Relaxed surfaces of ZnAl3Pd4 (I4/mmm)

Miller indices refer to the conventional cell with roughly a = 4.3 Å, c = 12.2 Å. A slab's termination, or an adsorbate's site, needn't be the most stable one. Unless it was free, the lattice is the bulk crystal's, which may come from another functional.

A (114) slab (15 Al, 20 Pd and 5 Zn atoms), relaxed in r2SCAN:
40
Lattice="6.0878 0 0 3.0439 8.6173 0 0 0 22.9299" pbc="T T F"
Zn 6.088 2.172 7.073
Al 3.044 6.488 7.127
Al 3.044 2.161 7.155
Al 6.088 6.493 7.162
Pd 1.525 0 7.263
Pd 4.563 0 7.263
Pd 1.548 4.345 7.254
Pd 4.54 4.345 7.254
Zn 3.044 0.021 9.329
Al 6.088 0.003 9.284
Al 3.044 4.34 9.29
Al 6.088 4.325 9.262
Pd 1.504 2.188 9.366
Pd 4.584 2.188 9.366
Pd 4.574 6.464 9.366
Pd 7.602 6.464 9.366
Al 3.044 2.159 11.442
Pd 1.528 4.302 11.443
Pd 4.56 4.302 11.443
Pd 1.516 0.046 11.487
Pd 4.572 0.046 11.487
Al 6.088 2.189 11.488
Zn 3.044 6.483 11.465
Al 6.088 6.483 11.465
Al 6.088 0.008 13.64
Pd 1.54 2.16 13.564
Pd 4.548 2.16 13.564
Al 3.044 4.345 13.645
Zn 6.088 4.327 13.601
Pd 4.574 6.502 13.564
Pd 7.602 6.502 13.564
Al 3.044 0.023 13.668
Pd 1.496 0.003 15.676
Pd 4.592 0.003 15.676
Pd 4.569 4.348 15.667
Pd 7.607 4.348 15.667
Al 6.088 2.188 15.775
Al 3.044 6.477 15.803
Al 6.088 6.472 15.768
Zn 3.044 2.176 15.857

A (100) slab (15 Al, 20 Pd and 5 Zn atoms), relaxed in r2SCAN:
40
Lattice="4.3047 0 0 0 12.1978 0 0 0 22.8894" pbc="T T F"
Al 2.152 0 7.143
Al 2.152 3.056 7.108
Zn 2.152 6.099 7.095
Al 2.152 9.142 7.108
Pd 0 1.526 7.225
Pd 0 10.671 7.225
Pd 0 4.512 7.255
Pd 0 7.686 7.255
Al 0 6.099 9.239
Zn 0 0 9.293
Al 0 3.028 9.272
Pd 2.152 4.552 9.339
Pd 2.152 7.646 9.339
Al 0 9.17 9.272
Pd 2.152 1.552 9.353
Pd 2.152 10.646 9.353
Al 2.152 0 11.445
Pd 0 1.555 11.445
Al 2.152 3.079 11.445
Pd 0 4.568 11.445
Zn 2.152 6.099 11.445
Pd 0 7.629 11.445
Al 2.152 9.119 11.445
Pd 0 10.642 11.445
Pd 2.152 1.552 13.536
Pd 2.152 10.646 13.536
Zn 0 0 13.596
Al 0 3.028 13.618
Pd 2.152 4.552 13.551
Pd 2.152 7.646 13.551
Al 0 9.17 13.618
Al 0 6.099 13.651
Pd 0 4.512 15.635
Pd 0 7.686 15.635
Al 2.152 0 15.747
Pd 0 1.526 15.664
Pd 0 10.671 15.664
Al 2.152 3.056 15.781
Zn 2.152 6.099 15.794
Al 2.152 9.142 15.781

A (101) slab (18 Al, 24 Pd and 6 Zn atoms), relaxed in r2SCAN:
48
Lattice="4.3047 0 0 0 12.9351 0 0 0 26.458" pbc="T T F"
Zn 0 0.078 7.351
Pd 2.152 1.506 7.842
Pd 0 8.022 7.927
Al 0 2.921 8.108
Al 2.152 9.345 8.171
Pd 2.152 4.273 8.712
Pd 0 10.788 8.702
Al 2.152 12.18 9.036
Al 0 5.741 9.082
Pd 2.152 7.141 9.647
Pd 0 0.746 9.794
Al 2.152 2.204 10.218
Al 0 8.64 10.256
Pd 0 3.573 10.697
Pd 2.152 10.038 10.713
Zn 2.152 5.032 11.187
Zn 0 11.483 11.212
Pd 2.152 0.015 11.672
Pd 0 6.484 11.709
Al 2.152 7.884 12.184
Al 0 1.438 12.253
Pd 2.152 2.865 12.721
Pd 0 9.331 12.744
Al 0 4.311 13.226
Al 2.152 10.794 13.232
Pd 2.152 5.774 13.714
Pd 0 12.24 13.737
Al 2.152 0.732 14.205
Al 0 7.221 14.274
Pd 2.152 8.621 14.749
Pd 0 2.155 14.786
Zn 2.152 3.622 15.246
Zn 0 10.073 15.271
Pd 0 5.067 15.745
Pd 2.152 11.532 15.761
Al 2.152 6.465 16.202
Al 0 12.901 16.24
Pd 2.152 1.424 16.664
Pd 0 7.964 16.811
Al 0 2.925 17.422
Al 2.152 9.364 17.376
Pd 0 10.832 17.746
Pd 2.152 4.317 17.756
Al 0 5.76 18.287
Al 2.152 12.184 18.35
Pd 2.152 7.083 18.531
Pd 0 0.664 18.616
Zn 2.152 2.092 19.107

A (116) slab (42 Al, 56 Pd and 14 Zn atoms), relaxed in r2SCAN:
112
Lattice="6.0878 0 0 0 21.9621 0 0 0 26.1141" pbc="T T F"
Zn 0 0.296 7.159
Al 3.044 0.305 7.243
Pd 1.541 2.287 7.662
Pd 4.547 2.287 7.662
Pd 1.527 13.211 7.677
Pd 4.561 13.211 7.677
Al 0 4.34 8.047
Al 3.044 4.339 8.017
Al 3.044 15.196 8.046
Al 0 15.191 8.083
Pd 1.521 6.323 8.588
Pd 4.567 6.323 8.588
Pd 1.518 17.197 8.588
Pd 4.57 17.197 8.588
Zn 3.044 19.311 8.645
Zn 3.044 8.442 8.71
Al 0 8.415 8.812
Al 0 19.284 8.779
Pd 1.512 21.417 9.092
Pd 4.576 21.417 9.092
Pd 1.498 10.509 9.21
Pd 4.59 10.509 9.21
Al 0 1.677 9.609
Al 0 12.604 9.563
Al 3.044 12.616 9.581
Al 3.044 1.721 9.656
Pd 1.511 3.777 10.211
Pd 4.577 3.777 10.211
Pd 1.518 14.735 10.252
Pd 4.57 14.735 10.252
Zn 0 5.922 10.624
Al 3.044 5.902 10.586
Zn 0 16.861 10.641
Al 3.044 16.852 10.596
Pd 1.541 8.061 11.001
Pd 4.547 8.061 11.001
Pd 1.539 19.012 10.974
Pd 4.549 19.012 10.974
Al 3.044 10.161 11.234
Al 0 21.108 11.245
Al 3.044 21.105 11.213
Al 0 10.166 11.269
Pd 1.521 1.228 11.661
Pd 4.567 1.228 11.661
Pd 1.523 12.241 11.693
Pd 4.565 12.241 11.693
Al 0 3.349 12.292
Zn 3.044 3.337 12.292
Al 0 14.338 12.31
Zn 3.044 14.329 12.32
Pd 1.526 5.47 12.736
Pd 4.562 5.47 12.736
Pd 1.527 16.467 12.765
Pd 4.561 16.467 12.765
Al 0 7.602 13.032
Al 0 18.584 13.034
Al 3.044 7.622 13.082
Al 3.044 18.603 13.08
Pd 1.517 20.72 13.349
Pd 4.57 20.72 13.349
Pd 1.518 9.754 13.378
Pd 4.57 9.754 13.378
Zn 0 0.896 13.794
Al 3.044 0.887 13.804
Zn 0 11.888 13.822
Al 3.044 11.875 13.822
Pd 1.521 2.984 14.421
Pd 4.567 2.984 14.421
Pd 1.523 13.996 14.453
Pd 4.565 13.996 14.453
Al 3.044 5.058 14.845
Al 0 5.063 14.881
Al 0 16.082 14.901
Al 3.044 16.078 14.869
Pd 1.503 7.164 15.113
Pd 4.585 7.164 15.113
Pd 1.505 18.174 15.14
Pd 4.583 18.174 15.14
Al 0 9.323 15.529
Zn 3.044 9.302 15.49
Al 0 20.335 15.518
Zn 3.044 20.325 15.473
Pd 1.526 0.49 15.862
Pd 4.562 0.49 15.862
Pd 1.533 11.448 15.903
Pd 4.555 11.448 15.903
Al 0 2.609 16.533
Al 0 13.504 16.458
Al 3.044 13.547 16.505
Al 3.044 2.62 16.551
Pd 1.546 4.715 16.904
Pd 4.541 4.715 16.904
Pd 1.532 15.77 17.023
Pd 4.556 15.77 17.023
Al 3.044 6.81 17.302
Al 3.044 17.902 17.335
Zn 0 6.782 17.404
Pd 1.523 8.902 17.526
Pd 4.564 8.902 17.526
Zn 0 17.876 17.469
Pd 1.526 19.99 17.526
Pd 4.562 19.99 17.526
Al 3.044 0.034 18.031
Al 0 0.028 18.068
Al 0 10.886 18.097
Al 3.044 10.885 18.067
Pd 1.517 2.013 18.437
Pd 4.571 2.013 18.437
Pd 1.503 12.937 18.452
Pd 4.585 12.937 18.452
Al 0 14.92 18.871
Zn 3.044 14.929 18.955
